Monoclinic Cs2ZnSnTe3Se from first principles

This crystal was derived from Cs2ZnSnTe4 (I-42m; itself a constructed crystal) by replacing 25% of the Te by Se in an ordered pattern.

The geometry is from HSE06 (our DFT code, 420 eV cutoff) under symmetry constraints. Values from r2SCAN (our DFT code) and the machine-learned potential PET-OMat-S follow a separate relaxation.

Computing times, on virtual CPUs of a shared AMD EPYC server
Method | k-points | One run
HSE06 (our DFT code) | 3×3×3 | 2.5 min on 2 CPUs
r2SCAN (our DFT code) | 5×5×5 | 3.5 min on 1 CPU
RS-DDH (VASP) | 3×3×3 | not given
PET-OMat-S | n/a | under 1 s on 1 CPU
One run is the wall time to compute the 8-atom cell from scratch, at fixed geometry with those k-points, plus any analysis of its bands, orbitals and charges, which differs between methods. One run of RS-DDH (VASP) leaves out the run for its permittivity. Semilocal runs correct the energies, forces and stresses of HSE06 (our DFT code) for a coarse k-mesh, and a single run's time leaves them out.

Spin-orbit coupling is left out of the properties listed below, though the crystal holds Te. The HSE06 k-mesh is coarse, which can put its gap about 0.05 eV off.

Property | Method and value
Band gap (eV) | HSE06 gives 1.85, r2SCAN gives 1.32
Formation energy (eV/atom) | HSE06 gives −0.804, r2SCAN gives −0.844, PET-OMat-S gives −0.704
Volume per atom (Å³) | HSE06 gives 38.15, r2SCAN gives 37.71, PET-OMat-S gives 39.08
Bulk modulus (GPa) | HSE06 gives 16, r2SCAN gives 18, PET-OMat-S gives 14
Harmonic-mean electron mass (m_e) | r2SCAN gives 0.518
Harmonic-mean hole mass (m_e) | r2SCAN gives 0.57

In HSE06 the gap is indirect. PBEsol in our DFT code disagrees on the band gap, giving 0.84 eV.

At 0 K, PBEsol in our DFT code finds no imaginary vibration at the zone centre. Its HSE06 energy of mixing from Cs2ZnSnTe4 and Cs2ZnSnSe4 in the I-42m structure is +7 meV/atom.

The crystal is monoclinic (Cm). Its primitive cell in POSCAR format:
Cs2ZnSnTe3Se
1.0
-4.4979 4.5075 3.6395
4.5075 -4.4979 3.6395
4.6511 4.6511 -3.6275
Zn Sn Se Te Cs
1 1 1 3 2
Direct
0 0 0.011
0.5099 0.5099 0.0057
0.8928 0.8928 0.2871
0.4098 0.0915 0.0053
0.6028 0.6028 0.6909
0.0915 0.4098 0.0053
0.0003 0.4928 0.4973
0.4928 0.0003 0.4973